Relaxed structures from a DFT study of the etch step (*O)SiF3 + CF4(g) → *OCF3 + SiF4(g) (CF4 breaking the last Si-O back bond; once the site has reacted with 2 HF) on amorphous SiO2 with 4.1 OH per nm²

They can include metastable forms, forms that only their symmetry keeps from distorting, and reference structures, such as a clean host or a free molecule. Many lattices were held, and may come from another functional. Learned potentials proposed many of the starting structures, and made any amorphous part.

A slab (1 C, 7 F, 13 H, 59 O and 29 Si atoms), relaxed in r2SCAN+rVV10 with the first 34 atoms held:
109
Lattice="12.0481 0 0 -0.1842 12.0409 0 0 0 27.5" pbc="T T F"
H 6.495 8.504 6
H 1.397 2.37 6.221
H 5.891 4.253 6.189
H 11.44 11.547 6.235
O 0.269 11.591 6.618
O 0.771 2.226 6.933
O 8.161 3.645 7.092
H 10.633 4.226 7.212
Si 6.606 3.958 7.436
Si 6.571 8.685 7.449
Si 0.771 0.764 7.654
O 7.192 10.182 7.743
H 2.94 4.14 7.884
Si 9.444 3.98 8.027
O 5.941 2.668 8.148
O 7.549 7.546 8.092
O 5.076 8.57 8.086
O 2.237 0.405 8.21
O 6.488 5.182 8.481
O 9.145 0.083 8.704
O 11.695 0.874 8.784
O 9.067 5.368 8.81
O 3.884 10.753 8.875
O 9.703 2.679 8.951
Si 7.654 6.183 8.968
Si 7.948 10.878 9
Si 3.326 0.06 9.347
Si 10.2 1.178 9.301
Si 4.285 9.267 9.312
O 8.806 9.659 9.647
O 2.968 8.441 9.835
O 6.863 11.426 10.101
O 5.329 9.28 10.562
O 2.308 11.819 10.685
Si 2.958 4.275 9.347
O 2.967 5.872 9.492
Si 5.346 2.52 9.648
O 4.478 1.154 9.659
O 4.329 3.716 9.998
O 1.734 3.568 10.174
O 7.338 6.457 10.527
Si 2.861 7.023 10.592
O 6.578 2.659 10.686
O 10.273 1.055 10.907
Si 9.25 9.515 11.204
O 1.444 6.794 11.348
O 10.788 9.905 11.433
O 4.164 7.036 11.572
O 11.72 3.11 11.745
Si 1.288 3.257 11.713
Si 7.139 11.535 11.708
O 9.003 8.026 11.751
O 9.037 3.169 11.882
Si 4.983 8.41 11.921
Si 10.38 2.242 12.011
Si 7.53 2.537 11.991
Si 7.679 7.117 11.952
O 7.8 0.958 12.142
O 8.343 10.527 12.077
Si 2.044 0.264 12.153
O 2.008 1.894 12.253
O 0.35 11.773 12.306
O 6.431 8.006 12.506
O 1.698 4.527 12.66
Si 11.609 10.431 12.714
O 5.929 11.2 12.729
Si 1.214 6.081 12.793
O 4.008 9.242 12.895
O 8.001 6.024 13.087
O 0.54 9.228 13.141
O 6.765 3.071 13.312
O 2.784 11.598 13.278
O 11.735 6.128 13.355
O 10.455 1.583 13.484
O 2.034 7.059 13.817
H 7.232 3.676 13.92
O 10.632 10.951 13.927
Si 3.433 10.285 13.994
Si 1.278 8.415 14.348
H 6.581 1.436 14.408
Si 6.092 11.226 14.377
Si 10.86 0.422 14.53
Si 8.236 6.225 14.685
H 8.088 10.3 14.754
O 6.735 0.625 14.92
Si 11.302 6.524 14.899
O 9.721 6.828 14.919
O 2.363 9.468 14.92
O 7.155 10.092 14.888
O 4.644 10.771 14.939
O 0.297 0.655 15.138
O 8.107 4.684 15.232
O 0.101 7.863 15.326
H 7.093 8.098 15.272
H 0.589 1.544 15.358
O 7.141 7.139 15.422
O 9.743 0.493 15.726
O 11.71 5.352 15.933
H 7.777 4.531 16.123
H 11.121 4.606 16.081
F 10.546 2.732 16.757
Si 9.504 1.541 16.901
F 8.092 2.218 16.895
F 8.848 9.931 17.349
F 7.224 11.346 17.603
F 6.856 9.223 17.819
C 7.732 10.191 18.021
F 9.728 0.891 18.305
F 8.01 10.279 19.313

A slab (1 C, 3 F, 13 H, 59 O and 28 Si atoms), relaxed in r2SCAN+rVV10 with the first 34 atoms held:
104
Lattice="12.0481 0 0 -0.1842 12.0409 0 0 0 27.5" pbc="T T F"
H 6.495 8.504 6
H 1.397 2.37 6.221
H 5.891 4.253 6.189
H 11.44 11.547 6.235
O 0.269 11.591 6.618
O 0.771 2.226 6.933
O 8.161 3.645 7.092
H 10.633 4.226 7.212
Si 6.606 3.958 7.436
Si 6.571 8.685 7.449
Si 0.771 0.764 7.654
O 7.192 10.182 7.743
H 2.94 4.14 7.884
Si 9.444 3.98 8.027
O 5.941 2.668 8.148
O 7.549 7.546 8.092
O 5.076 8.57 8.086
O 2.237 0.405 8.21
O 6.488 5.182 8.481
O 9.145 0.083 8.704
O 11.695 0.874 8.784
O 9.067 5.368 8.81
O 3.884 10.753 8.875
O 9.703 2.679 8.951
Si 7.654 6.183 8.968
Si 7.948 10.878 9
Si 3.326 0.06 9.347
Si 10.2 1.178 9.301
Si 4.285 9.267 9.312
O 8.806 9.659 9.647
O 2.968 8.441 9.835
O 6.863 11.426 10.101
O 5.329 9.28 10.562
O 2.308 11.819 10.685
Si 2.945 4.269 9.35
O 2.965 5.867 9.494
Si 5.346 2.521 9.648
O 4.481 1.151 9.66
O 4.315 3.706 10
O 1.715 3.571 10.183
O 7.348 6.469 10.527
Si 2.87 7.022 10.592
O 6.583 2.675 10.679
O 10.266 1.046 10.907
Si 9.273 9.526 11.195
O 1.458 6.791 11.355
O 10.827 9.891 11.382
O 4.176 7.034 11.567
Si 1.285 3.245 11.725
Si 7.152 11.53 11.712
O 11.722 3.063 11.802
O 9.014 8.044 11.754
O 9.04 3.153 11.908
Si 4.989 8.413 11.92
Si 10.368 2.205 12.039
Si 7.52 2.547 11.996
Si 7.688 7.136 11.951
O 7.766 0.965 12.15
O 8.396 10.566 12.059
Si 2.06 0.268 12.154
O 2.036 1.894 12.253
O 0.365 11.777 12.313
O 6.439 8.025 12.503
O 1.699 4.519 12.667
Si 11.654 10.4 12.663
Si 1.222 6.072 12.792
O 5.964 11.16 12.751
O 3.997 9.236 12.886
O 8.011 6.05 13.088
O 0.606 9.203 13.066
O 6.738 3.097 13.298
O 11.737 6.125 13.343
O 2.799 11.604 13.279
O 10.401 1.494 13.495
O 2.039 7.036 13.835
H 7.195 3.682 13.934
O 10.683 10.858 13.895
Si 3.443 10.286 13.989
Si 1.296 8.419 14.318
H 6.512 1.501 14.352
Si 6.09 11.269 14.401
Si 10.813 0.314 14.511
Si 8.234 6.258 14.687
O 6.621 0.711 14.908
Si 11.327 6.535 14.882
O 2.365 9.472 14.912
O 4.649 10.757 14.938
O 9.747 6.779 14.953
O 7.201 10.225 14.986
O 0.173 0.625 15.236
O 7.983 4.733 15.21
H 7.221 8.222 15.244
H 8.05 10.627 15.212
O 0.096 7.905 15.293
O 7.197 7.262 15.39
O 9.586 0.151 15.628
H 0.36 1.513 15.551
O 11.744 5.329 15.89
F 8.859 2.199 16.128
H 8.072 4.499 16.136
C 9.262 1.003 16.606
H 0.317 5.541 16.59
F 8.284 0.495 17.347
F 10.308 1.257 17.422

A slab (1 C, 3 F, 13 H, 59 O and 28 Si atoms), relaxed in r2SCAN+rVV10 with the first 34 atoms held:
104
Lattice="12.0481 0 0 -0.1842 12.0409 0 0 0 27.5" pbc="T T F"
H 6.495 8.504 6
H 1.397 2.37 6.221
H 5.891 4.253 6.189
H 11.44 11.547 6.236
O 0.269 11.59 6.618
O 0.771 2.226 6.933
O 8.161 3.645 7.092
H 10.634 4.226 7.212
Si 6.606 3.958 7.436
Si 6.571 8.685 7.449
Si 0.771 0.764 7.654
O 7.192 10.182 7.744
H 2.94 4.14 7.884
Si 9.444 3.98 8.027
O 5.941 2.668 8.148
O 7.549 7.546 8.092
O 5.076 8.57 8.086
O 2.237 0.405 8.21
O 6.488 5.182 8.481
O 9.145 0.083 8.704
O 11.695 0.874 8.784
O 9.067 5.368 8.81
O 3.884 10.753 8.875
O 9.703 2.679 8.951
Si 7.654 6.183 8.968
Si 7.948 10.878 9
Si 3.326 0.06 9.346
Si 10.2 1.178 9.301
Si 4.285 9.267 9.312
O 8.806 9.659 9.647
O 2.968 8.441 9.835
O 6.863 11.426 10.101
O 5.329 9.28 10.562
O 2.308 11.819 10.685
Si 2.942 4.269 9.351
O 2.969 5.867 9.493
Si 5.346 2.521 9.65
O 4.483 1.149 9.661
O 4.311 3.703 10.001
O 1.709 3.582 10.188
O 7.345 6.471 10.526
Si 2.873 7.021 10.59
O 6.58 2.68 10.685
O 10.268 1.043 10.906
Si 9.274 9.524 11.194
O 1.459 6.794 11.354
O 10.828 9.887 11.376
O 4.175 7.036 11.57
Si 1.284 3.248 11.732
Si 7.153 11.527 11.712
O 11.722 3.057 11.814
O 9.014 8.041 11.755
O 9.044 3.146 11.915
Si 4.99 8.413 11.92
Si 10.37 2.195 12.046
Si 7.522 2.545 11.998
Si 7.687 7.135 11.951
O 7.765 0.963 12.147
O 8.398 10.565 12.06
Si 2.06 0.274 12.151
O 2.044 1.899 12.246
O 0.365 11.781 12.314
O 6.44 8.027 12.504
O 1.696 4.523 12.674
Si 11.66 10.396 12.654
Si 1.225 6.078 12.791
O 5.966 11.157 12.753
O 4.002 9.236 12.891
O 0.624 9.206 13.05
O 8.001 6.044 13.085
O 6.75 3.093 13.308
O 2.796 11.608 13.279
O 11.747 6.139 13.353
O 10.398 1.465 13.491
O 2.05 7.037 13.835
H 7.225 3.666 13.942
O 10.693 10.84 13.895
Si 3.447 10.293 13.985
Si 1.302 8.421 14.309
H 6.532 1.496 14.359
Si 6.096 11.266 14.403
Si 10.815 0.301 14.513
Si 8.239 6.252 14.682
O 6.653 0.704 14.908
Si 11.3 6.56 14.882
O 9.728 6.85 14.929
O 2.361 9.485 14.911
O 4.645 10.774 14.938
O 7.188 10.207 14.991
O 0.141 0.784 15.213
O 8.061 4.717 15.203
H 7.18 8.176 15.249
H 8.05 10.589 15.204
O 0.099 7.917 15.28
O 7.164 7.215 15.389
O 9.612 0.086 15.647
O 11.567 5.363 15.94
H 0.481 0.296 15.968
H 8.33 4.449 16.084
H 0.417 5.075 16.121
F 9.003 2.144 16.254
C 9.306 0.897 16.668
F 8.268 0.411 17.338
F 10.333 1.016 17.536

A slab (1 C, 3 F, 13 H, 59 O and 28 Si atoms), relaxed in r2SCAN+rVV10 with the first 34 atoms held:
104
Lattice="12.0481 0 0 -0.1842 12.0409 0 0 0 27.5" pbc="T T F"
H 6.495 8.504 6
H 1.397 2.37 6.221
H 5.891 4.253 6.189
H 11.44 11.547 6.235
O 0.269 11.591 6.618
O 0.771 2.226 6.933
O 8.161 3.645 7.092
H 10.633 4.226 7.212
Si 6.606 3.958 7.436
Si 6.571 8.685 7.449
Si 0.771 0.764 7.654
O 7.192 10.182 7.743
H 2.94 4.14 7.884
Si 9.444 3.98 8.027
O 5.941 2.668 8.148
O 7.549 7.546 8.092
O 5.076 8.57 8.086
O 2.237 0.405 8.21
O 6.488 5.182 8.481
O 9.145 0.083 8.704
O 11.695 0.874 8.784
O 9.067 5.368 8.81
O 3.884 10.753 8.875
O 9.703 2.679 8.951
Si 7.654 6.183 8.968
Si 7.948 10.878 9
Si 3.326 0.06 9.347
Si 10.2 1.178 9.301
Si 4.285 9.267 9.312
O 8.806 9.659 9.647
O 2.968 8.441 9.835
O 6.863 11.426 10.101
O 5.329 9.28 10.562
O 2.308 11.819 10.685
Si 2.952 4.273 9.349
O 2.973 5.87 9.492
Si 5.346 2.52 9.647
O 4.481 1.151 9.659
O 4.322 3.71 10
O 1.725 3.577 10.183
O 7.34 6.457 10.528
Si 2.867 7.022 10.592
O 6.583 2.668 10.681
O 10.27 1.045 10.907
Si 9.263 9.518 11.199
O 1.452 6.792 11.35
O 10.811 9.891 11.403
O 4.17 7.038 11.572
Si 1.291 3.253 11.725
Si 7.145 11.534 11.71
O 11.725 3.079 11.779
O 9.005 8.031 11.751
O 9.049 3.159 11.893
Si 7.678 7.126 11.949
Si 4.984 8.415 11.921
Si 10.381 2.214 12.028
Si 7.535 2.544 11.985
O 7.786 0.964 12.147
O 8.368 10.544 12.069
Si 2.057 0.268 12.155
O 2.033 1.896 12.25
O 0.363 11.775 12.315
O 6.435 8.023 12.501
O 1.692 4.527 12.669
Si 11.637 10.41 12.684
O 5.946 11.194 12.742
Si 1.218 6.083 12.795
O 4.007 9.244 12.894
O 7.979 6.039 13.098
O 0.579 9.213 13.105
O 6.774 3.104 13.302
O 11.737 6.15 13.348
O 2.798 11.604 13.279
O 10.428 1.525 13.491
O 2.048 7.05 13.822
H 7.248 3.722 13.884
O 10.651 10.899 13.894
Si 3.443 10.29 13.996
Si 1.298 8.416 14.337
H 6.562 1.48 14.379
Si 6.089 11.263 14.395
Si 10.839 0.359 14.52
Si 8.225 6.322 14.684
O 9.705 6.964 14.847
H 8.1 10.389 14.826
O 6.662 0.685 14.924
Si 11.268 6.583 14.868
O 2.371 9.473 14.919
O 7.17 10.158 14.934
O 4.649 10.768 14.946
O 0.238 0.591 15.199
O 8.145 4.813 15.327
O 0.115 7.881 15.316
H 7.096 8.21 15.257
O 7.128 7.247 15.398
O 9.623 0.409 15.643
H 0.396 1.347 15.768
O 11.55 5.378 15.917
H 10.817 4.781 16.088
H 7.7 4.73 16.175
C 9.498 12.031 16.91
F 9.947 10.764 17.005
F 8.476 0.043 17.465
F 10.509 0.761 17.651
